Relaxed structures: amorphous Ge47Sb23S30

A learned potential made each cell by melting and quenching, and DFT then relaxed it at 0 K.

A cell of the glass, with its volume free (Ge45S29Sb22), relaxed in r2SCAN+rVV10:
96
Lattice="13.4718 0 0 0 13.4718 0 0 0 13.4718" pbc="T T T"
Sb 7.283 7.823 0.259
Sb 4.14 13.248 0.665
Ge 4.807 8.896 0.786
S 12.882 2.626 0.854
Sb 9.394 2.571 1.357
S 13.241 6.356 1.393
Ge 6.889 3.628 1.527
Ge 7.712 12.18 1.583
Sb 1.423 12.758 1.606
S 2.661 4.094 1.742
Ge 2.008 6.256 1.923
Ge 7.4 5.977 2.219
Sb 11.536 12.45 2.286
Sb 11.206 9.548 2.422
Sb 8.369 9.715 2.391
Ge 0.935 2.986 2.582
Ge 5.454 12.085 2.617
Ge 9.103 0.302 2.76
Ge 4.478 9.828 3.011
Sb 9.904 5.76 3.208
S 1.698 1.113 3.355
Sb 5.349 2.469 3.39
S 5.623 6.401 3.683
S 13.047 4.151 3.921
Ge 1.854 7.149 4.304
Sb 2.138 9.768 4.292
Sb 7.673 1.413 4.829
Sb 6.08 8.668 4.821
S 9.325 4.03 4.851
Sb 10.318 8.074 4.911
Ge 4.986 4.614 5.058
Sb 8.793 11.448 5.059
Sb 6.096 12.507 5.124
S 12.221 0.863 5.155
Ge 13.138 2.781 5.724
Sb 12.989 7.457 5.892
S 2.065 12.671 6.006
Ge 3.101 5.952 6.148
S 12.082 11.064 6.199
S 1.765 2.809 6.368
Sb 3.867 8.519 6.689
Ge 9.514 0.327 6.883
S 4.886 1.521 6.864
S 6.276 4.457 6.943
Ge 8.637 4.777 6.935
Ge 7.95 7.42 7.105
S 8.1 10.35 7.2
Ge 11.958 13.231 7.21
S 11.862 3.772 7.267
Ge 3.53 13.381 7.477
Ge 12.011 9.338 7.655
Ge 13.15 5.568 7.815
Ge 1.96 4.486 8.003
Ge 0.767 12.226 7.965
Ge 9.287 2.519 8.159
S 5.872 7.846 8.402
S 4.491 11.538 8.36
Ge 8.268 12.31 8.403
Ge 10.04 8.032 8.497
Ge 5.064 2.911 8.746
S 2.01 0.738 8.96
S 7.313 2.092 9.31
Ge 4.661 6.05 9.396
S 13.212 9.855 9.499
Ge 11.713 6.546 9.599
S 2.524 7.021 9.611
Ge 6.077 12.483 9.649
S 9.912 11.735 9.865
Ge 0.714 3.098 10.231
Sb 10.974 2.115 10.391
Ge 9.547 9.552 10.431
S 5.019 0.826 10.564
S 8.293 5.148 10.72
Ge 10.529 4.739 10.801
S 7.33 9.313 10.845
Ge 2.858 0.066 11.047
Sb 2.552 10.612 11.037
Ge 12.873 8.197 11.089
Ge 7.515 3.111 11.366
Ge 1.896 8.06 11.521
Ge 12.786 12.55 11.452
S 0.588 5.022 11.582
Ge 6.663 11.296 11.673
S 2.081 2.113 12.025
Sb 5.289 6.148 12.131
Ge 9.132 1.535 12.355
S 0.765 11.114 12.722
Sb 5.309 3.409 12.826
Sb 10.844 9.024 12.75
Ge 8.557 12.539 12.756
Ge 4.53 10.904 12.873
S 10.67 5.188 13.029
Ge 0.399 0.82 13.064
Ge 10.958 11.766 13.094
Ge 12.818 4.785 13.37
Ge 3.222 7.185 13.413

A cell of the glass, with its volume free (Ge49S31Sb24), relaxed in r2SCAN+rVV10:
104
Lattice="13.852 0 0 0 13.852 0 0 0 13.852" pbc="T T T"
Ge 11.936 8.362 0.189
Ge 2.346 12.124 0.285
Ge 11.539 12.725 0.32
Ge 8.247 10.157 0.385
Ge 0.814 8.021 0.486
Ge 2.727 1.908 0.811
S 4.498 9.373 0.767
S 12.901 0.641 0.896
Ge 6.619 2.629 0.918
S 2.076 4.05 1.123
Ge 9.108 3.044 1.456
Ge 13.491 3.861 1.456
S 5.679 12.425 1.629
Ge 5.4 6.065 1.761
Ge 2.801 8.458 1.993
Ge 11.365 6.8 2.137
S 13.652 10.743 2.266
Ge 5.982 0.712 2.361
Ge 3.552 12.323 2.446
S 5.633 3.936 2.544
Sb 7.293 7.873 2.469
Ge 9.367 0.718 2.565
S 13.508 6.002 2.596
Ge 11.627 11.755 2.64
Ge 9.86 4.937 2.898
S 3.586 6.573 3.027
S 10.099 10.123 3.056
Sb 3.52 1.047 3.276
S 0.189 2.669 3.55
Ge 2.283 3.788 3.606
S 7.482 0.822 3.959
Ge 11.133 8.355 4.091
Sb 3.192 10.103 4.06
Ge 5.984 9.376 4.294
Ge 0.654 10.879 4.37
Sb 7.974 5.987 4.467
S 7.265 11.197 4.683
Ge 11.976 13.197 4.716
Ge 11.246 4.054 4.759
Ge 13.694 4.694 4.771
Sb 0.719 13.498 4.768
Sb 10.467 1.528 4.92
Sb 12.913 9.264 5.862
Sb 6.571 3.818 6.037
Sb 9.566 7.531 6.219
Sb 11.218 11.471 6.619
Ge 8.332 10.847 6.692
S 5.24 1.285 6.844
Sb 5.779 8.378 6.821
Ge 10.529 5.057 6.925
S 13.35 3.067 7.021
S 2.942 3.558 7.017
Sb 3.083 9.27 6.989
S 8.34 13.329 7.136
Sb 1.33 7.006 7.364
Sb 1.576 13.412 7.485
Ge 8.683 3.501 7.705
Ge 5.687 5.815 7.705
S 5.078 11.838 7.932
Sb 10.189 1.16 7.968
Ge 6.339 13.664 8.079
Ge 3.27 5.396 8.259
Ge 13.432 1.255 8.435
Ge 3.451 1.732 8.358
Ge 12.592 4.79 8.426
Sb 13.502 11.404 8.513
Sb 6.446 10.249 9.26
S 6.946 6.169 9.569
Ge 0.534 7.984 9.745
S 11.356 3.446 9.915
Sb 11.72 7.835 9.854
S 9.782 11.41 10.086
S 6.644 0.562 10.162
S 0.929 2.344 10.217
Ge 5.236 2.508 10.154
Sb 7.738 3.909 10.221
Sb 4.102 8.724 10.18
S 3.113 4.897 10.467
Sb 1.766 10.259 10.527
Ge 10.408 13.619 10.484
Ge 12.846 12.978 10.573
S 2.996 13.279 10.725
Ge 1.416 6.194 11.216
Ge 1.01 0.352 11.336
Ge 11.102 10.033 11.318
Ge 12.783 2.792 11.595
Ge 6.227 11.713 11.597
Ge 9.535 5.139 12.118
S 13.53 5.044 12.31
Ge 11.709 6.574 12.257
S 6.825 9.502 12.402
Ge 12.783 11.384 12.49
Ge 4.86 8.248 12.691
Ge 4.247 12.917 12.691
Sb 4.763 1.778 12.871
S 9.804 8.925 12.869
Sb 5.714 5.723 12.969
Sb 9.51 0.375 13.079
S 2.473 6.926 13.068
Ge 1.039 10.263 13.138
S 7.919 12.295 13.099
S 10.341 3.345 13.428
S 8.048 6.172 13.608
Ge 1.052 0.334 13.793

A cell of the glass, with its volume free (Ge45S29Sb22), relaxed in r2SCAN+rVV10:
96
Lattice="13.4044 0 0 0 13.4044 0 0 0 13.4044" pbc="T T T"
Ge 0.543 1.675 0.529
S 5.64 6.102 0.51
Sb 11.53 7.895 0.547
S 6.076 9.47 0.912
Ge 10.951 13.299 0.895
Ge 7.318 7.627 1.056
Ge 0.702 11.16 1.091
Ge 9.578 11.249 1.184
Sb 4.373 2.016 1.732
Sb 3.27 11.589 1.77
Sb 7.17 12.273 1.823
Sb 12.154 5.468 1.932
Sb 8.606 1.376 2.301
S 2.721 7.715 2.251
Ge 2.744 4.082 2.375
Sb 9.402 4.609 2.445
Ge 4.276 6.055 2.388
Ge 10.74 9.496 2.56
Ge 2.683 0.413 3.139
Sb 0.349 1.743 3.236
Ge 11.945 13.157 3.151
Ge 8.054 6.775 3.29
Ge 6.321 2.152 3.544
Sb 12.947 10.731 3.463
Sb 2.914 9.35 4.124
Ge 5.833 6.361 4.278
Sb 9.536 12.902 4.318
Ge 9.511 8.378 4.471
S 3.341 3.616 4.692
Ge 6.645 10.299 4.744
S 0.406 5.197 4.899
S 5.954 0.43 4.981
Ge 5.594 4.018 5.01
Sb 10.628 3.729 5.087
Ge 3.693 0.396 5.431
Ge 5.09 8.399 5.432
Ge 2.515 5.927 5.48
S 1.094 8.433 5.593
S 10.828 7.315 5.995
S 8.549 9.743 5.957
Ge 9.871 1.306 6.157
S 8.613 4.49 6.281
S 3.516 11.721 6.34
S 0.165 0.83 6.554
Ge 5.729 11.364 6.79
Ge 12.713 4.807 6.852
Ge 5.475 3.226 7.324
Ge 3.262 1.934 7.415
Ge 0.865 2.829 7.471
Ge 9.403 6.253 7.45
S 11.847 11.499 7.452
Ge 11.648 0.326 7.636
Sb 7.547 1.501 7.636
S 7.221 7.007 7.724
Ge 4.047 8.32 7.72
Ge 1.601 8.828 7.774
S 2.519 5.322 7.886
Ge 0.572 6.609 8.34
S 6.777 12.717 8.293
Ge 6.111 5.177 8.735
S 5.24 10.033 8.676
S 10.577 3.219 8.768
Ge 10.09 10.427 8.775
Sb 0.954 11.285 8.918
S 3.494 0.639 9.235
S 11.476 8.56 9.318
Ge 4.116 6.463 9.365
Ge 7.241 8.964 9.513
Ge 11.756 1.564 9.844
S 0.459 2.566 9.771
Sb 10.397 5.399 9.919
Ge 8.375 1.936 10.193
Ge 1.442 0.443 10.302
S 0.434 6.374 10.581
Ge 12.703 9.941 10.621
Sb 7.731 4.505 10.709
S 5.98 7.703 11.01
S 10.829 11.293 11.041
Sb 2.952 10.514 11.156
S 7.427 11.276 11.239
Sb 3.864 3.441 11.417
Ge 2.553 6.862 11.393
S 6.389 1.265 11.484
Ge 10.2 1.056 11.901
Ge 2.542 1.291 12.395
Sb 9.089 7.6 12.423
Ge 9.131 10.3 12.378
Ge 4.471 8.575 12.626
Sb 0.88 9.16 12.717
Ge 3.768 12.549 12.722
Ge 6.303 12.673 12.688
S 10.173 3.196 12.781
S 2.547 4.984 12.781
Sb 12.548 3.888 12.863
Sb 6.243 3.359 13.105
S 13.087 12.921 13.278

A cell of the glass, with its volume free (Ge49S31Sb24), relaxed in r2SCAN+rVV10:
104
Lattice="13.7948 0 0 0 13.7948 0 0 0 13.7948" pbc="T T T"
Sb 1.962 11.596 0.069
Ge 12.386 4.927 0.23
Ge 0.964 5.409 0.341
Sb 8.988 3.291 0.367
Ge 8.153 0.782 0.469
Ge 6.266 6.09 0.586
Ge 2.932 9.063 0.646
Ge 0.829 7.806 0.837
Ge 3.97 13.105 0.989
S 10 13.416 1.073
S 6.719 8.363 1.27
Ge 11.537 9.793 1.268
S 4.118 6.197 1.581
Ge 10.084 7.801 1.636
Ge 1.016 0.846 1.652
Sb 13.51 12.345 1.889
Sb 6.073 11.908 2.173
Sb 2.325 4.176 2.342
Ge 4.664 8.312 2.347
S 3.081 0.687 2.54
Sb 11.667 5.85 2.637
Ge 7.036 0.574 2.676
S 0.074 2.63 2.752
Sb 7.892 4.455 2.885
Ge 13.788 7.451 3.128
Ge 8.183 8.253 3.303
S 8.638 10.606 3.367
S 2.699 10.702 3.48
Sb 5.727 2.694 3.644
Sb 10.221 3.154 4.038
Sb 11.3 13.387 3.996
Ge 12.371 9.322 4.147
Ge 8.94 0.754 4.232
Ge 0.961 11.911 4.255
Ge 1.545 5.82 4.402
Ge 4.658 11.44 4.372
Ge 10.475 10.934 4.604
Ge 3.906 8.256 4.806
Ge 13.749 2.438 5.101
S 10.974 7.671 5.157
S 13.53 4.67 5.335
S 5.146 6.263 5.307
Ge 7.471 6.264 5.626
S 5.486 9.762 5.583
S 2.089 1.971 5.714
S 13.678 10.521 5.66
S 4.308 13.197 5.732
Ge 2.067 13.517 5.883
Sb 12.417 0.444 6.527
Ge 8.216 0.492 6.525
Sb 6.12 2.168 6.632
Ge 3.139 5.565 6.567
Ge 9.969 3.747 6.675
Ge 9.595 10.979 6.976
S 2.395 7.731 7.084
Ge 7.648 4.283 7.178
S 7.686 12.176 7.228
Ge 11.371 7.426 7.344
Ge 10.194 1.516 7.555
S 7.647 7.55 7.83
S 1.465 12.783 7.901
Ge 3.322 11.326 7.975
Ge 11.481 5.111 8.076
Ge 9.546 8.781 8.147
S 13.117 8.491 8.262
Sb 0.201 4.328 8.447
S 11.14 11.946 8.427
Ge 2.544 7.699 9.331
S 4.577 12.762 9.464
Sb 7.764 5.57 9.58
S 3.03 2.246 9.699
Sb 4.602 5.902 9.694
S 2.334 10.012 9.842
Sb 6.234 9.988 9.85
Ge 12.219 10.078 9.946
Ge 9.809 1.348 9.957
S 13.287 2.516 10.001
Sb 7.198 1.853 10.189
Sb 0.199 6.694 10.226
S 10.075 9.139 10.29
Ge 9.894 12.683 10.322
Ge 10.498 5.295 10.376
Ge 3.293 0.256 10.791
Ge 11.301 2.974 11.038
Ge 3.46 3.928 11.149
Ge 7.739 11.725 11.242
S 7.098 8.205 11.321
Ge 4.053 10.651 11.379
Sb 0.909 13.094 11.553
S 1.587 5.085 11.894
S 11.409 12.258 11.935
Ge 5.365 7.008 12.111
Ge 6.99 0.096 12.154
Sb 7.058 3.962 12.234
S 3.524 8.396 12.327
Ge 11.332 6.566 12.47
Ge 4.692 0.553 12.793
Sb 12.847 8.831 12.935
Sb 0.982 1.823 12.976
S 8.291 10.626 13.112
Sb 4.557 3.093 13.453
S 9.335 6.926 13.491
Sb 11.926 2.36 13.59
Ge 10.23 11.475 13.745

A cell of the glass, with its volume free (Ge45S29Sb22), relaxed in r2SCAN+rVV10:
96
Lattice="13.483 0 0 0 13.483 0 0 0 13.483" pbc="T T T"
S 12.189 11.573 0.122
Sb 3.927 2.126 0.312
Ge 11.924 9.389 0.479
Ge 10.062 1.227 0.632
Sb 6.923 11.694 0.578
Ge 7.684 0.748 0.885
Sb 6.275 8.242 0.884
Ge 2.459 12.301 1.336
Ge 8.824 5.029 1.603
Sb 2.693 6.234 1.61
S 13.436 8.258 1.629
S 9.962 9.046 1.66
Ge 10.966 12.67 1.684
Sb 6.356 4.013 1.801
Ge 3.829 8.728 1.772
Sb 0.472 1.401 1.926
Ge 12.627 3.716 1.977
Ge 10.286 3.119 2.167
Ge 9.02 11.147 2.162
Ge 4.781 12.283 2.184
Ge 2.886 2.283 2.784
Sb 7.052 1.715 3.275
Ge 6.627 7.395 3.392
Sb 0.635 11.12 3.5
S 13.126 5.184 3.569
Ge 8.871 6.425 3.62
Ge 3.05 4.662 3.733
Sb 12.383 13.394 3.831
Ge 5.413 5.308 3.906
Sb 4.06 10.34 3.857
Ge 10.393 8.404 4.085
Sb 4.444 0.554 4.242
Ge 8.726 10.285 4.491
Sb 9.625 2.317 4.63
Sb 13.124 8.545 4.652
Ge 8.425 4.66 5.296
Sb 6.345 9.284 5.25
Ge 2.05 12.558 5.372
Ge 12.519 3.939 5.478
S 0.918 2.46 5.648
S 2.864 7.778 5.626
S 6.245 4.348 5.759
S 9.295 12.077 5.794
Ge 2.197 5.638 5.913
Ge 0.334 0.531 6.652
S 10.479 7.181 6.709
S 0.133 5.635 6.759
Ge 4.729 7.315 7.048
S 2.983 11.309 7.25
Sb 7.233 12.485 7.2
S 11.695 0.915 7.349
Ge 13.206 8.975 7.321
Ge 9.024 5.626 7.445
S 7.872 1.306 7.467
S 12.715 11.221 7.48
S 4.286 0.964 7.585
S 3.569 5.055 7.681
Ge 10.683 12.417 8.019
Ge 8.211 8.964 8.161
S 10.221 4.014 8.401
Ge 1.878 9.596 8.413
Ge 2.313 2.976 8.462
Ge 11.583 7.605 8.675
Ge 6.03 2.121 8.764
S 7.707 6.747 8.864
Ge 3.231 12.983 8.924
S 1.122 0.45 8.959
S 3.809 8.509 9.004
S 10.282 9.364 9.346
Ge 0.353 4.37 9.634
Ge 11.509 5.255 9.775
Ge 13.085 12.089 9.769
Ge 3.463 6.239 9.932
Ge 7.694 12.081 9.919
S 1.157 6.514 10.057
S 7.055 9.858 10.135
S 1.194 10.534 10.328
S 3.568 2.883 10.436
Ge 6.19 0.433 10.661
S 9.486 11.999 11.274
Ge 4.122 12.705 11.341
Sb 10.009 1.939 11.534
Sb 6.627 4.529 11.475
Ge 9.115 9.652 11.507
S 0.433 3.391 11.88
S 4.416 10.542 11.935
Ge 10.626 4.568 11.971
S 11.993 8.372 12.021
Ge 7.311 1.997 12.252
Ge 2.756 4.028 12.263
Sb 2.053 0.307 12.619
Sb 8.676 6.181 12.666
Sb 4.575 6.265 12.848
Sb 0.661 7.134 12.864
Ge 12.741 4.842 13.251
Sb 2.446 10.015 13.376

A cell of the glass, with its volume free (Ge49S31Sb24), relaxed in r2SCAN+rVV10:
104
Lattice="13.8451 0 0 0 13.8451 0 0 0 13.8451" pbc="T T T"
Ge 11.799 5.541 0.015
Ge 4.172 0.328 0.222
S 10.848 7.583 0.195
Ge 1.397 11.331 0.442
Ge 5.514 4.197 0.456
Ge 1.728 13.83 0.49
S 11.074 11.708 1.076
S 13.722 5.371 1.285
Ge 4.646 8.14 1.621
S 8.675 3.487 1.758
S 7.653 11.437 1.895
Ge 7.942 13.686 1.904
Ge 10.645 4.478 1.967
S 2.32 7.749 2.048
Ge 5.596 0.682 2.173
Ge 10.104 7.028 2.274
S 7.865 7.189 2.289
Sb 13.34 8.545 2.395
Ge 12.71 12.784 2.374
Ge 12.962 3.584 2.518
S 0.521 10.982 2.565
Sb 0.783 1.313 2.654
Ge 5.203 3.053 2.667
S 10.878 8.928 3.241
Ge 2.871 2.845 3.537
S 4.995 6.368 3.514
S 9.372 0.49 3.571
Sb 4.219 10.597 3.814
Ge 4.769 13.204 4.083
Ge 2.87 7.257 4.221
Ge 7.004 7.196 4.39
Ge 1.879 4.961 4.504
S 13.441 4.465 4.595
Ge 6.528 3.169 4.75
S 13.636 7.959 4.751
Sb 11.668 12.235 4.904
Ge 6.334 9.489 5.134
Ge 7.965 1.206 5.248
Sb 8.313 11.199 5.221
Ge 1.66 9.402 5.353
Sb 2.921 0.882 5.53
S 9.853 4.662 5.505
Ge 7.639 5.138 5.666
Ge 11.436 9.195 5.723
S 0.14 11.654 5.745
Ge 6.576 13.095 5.743
Sb 12.086 1.045 5.939
S 9.626 7.886 6.291
Sb 4.474 3.125 6.435
Ge 0.447 3.075 6.601
Ge 3.763 10.924 6.727
S 1.834 4.944 6.772
Sb 9.591 1.367 7.416
Ge 10.314 3.945 7.601
S 1.619 8.338 7.619
Sb 5.528 9.059 7.674
Sb 4.706 13.201 7.678
Ge 3.713 6.935 7.778
Sb 9.308 11.361 7.942
Ge 8.506 8.831 8.036
Ge 13.759 11.41 8.02
S 12.412 6.473 8.103
Sb 6.503 5.332 8.152
Ge 12.69 4.239 8.303
Sb 13.359 0.253 8.396
S 12.312 9.72 8.446
Sb 6.265 2.395 8.599
Ge 2.177 10.459 8.561
Ge 13.702 7.931 9.339
Sb 8.987 5.289 9.481
S 2.408 2.84 9.561
Sb 7.314 12.401 9.728
Sb 10.942 13.798 9.901
Ge 5.749 10.17 10.111
Sb 9.575 7.937 10.317
Sb 3.07 6.973 10.443
Ge 4.338 2.038 10.481
Ge 4.311 13.323 10.547
S 2.054 12.781 10.607
Ge 12.626 3.679 10.767
Ge 3.315 9.652 10.772
Ge 10.655 2.249 11.337
Ge 1.038 2.687 11.343
Sb 8.076 3.105 11.295
Ge 7.05 8.399 11.258
Sb 5.574 6.122 11.431
S 10.523 10.663 11.603
S 12.307 5.714 11.689
S 12.685 13.387 11.92
Ge 1 0.317 12.015
Ge 8.87 12.185 11.978
S 7.137 1.1 12.643
Ge 4.992 12.232 12.828
Ge 4.184 2.598 12.907
S 13.83 10.138 12.93
Ge 12.067 11.446 12.981
S 2.107 3.555 13.119
S 7.146 8.996 13.447
S 10.776 1.69 13.531
Ge 7.192 11.238 13.501
Ge 9.03 0.283 13.552
Sb 8.013 4.862 13.633
Sb 3.624 10.112 13.552
S 4.499 6.184 13.756
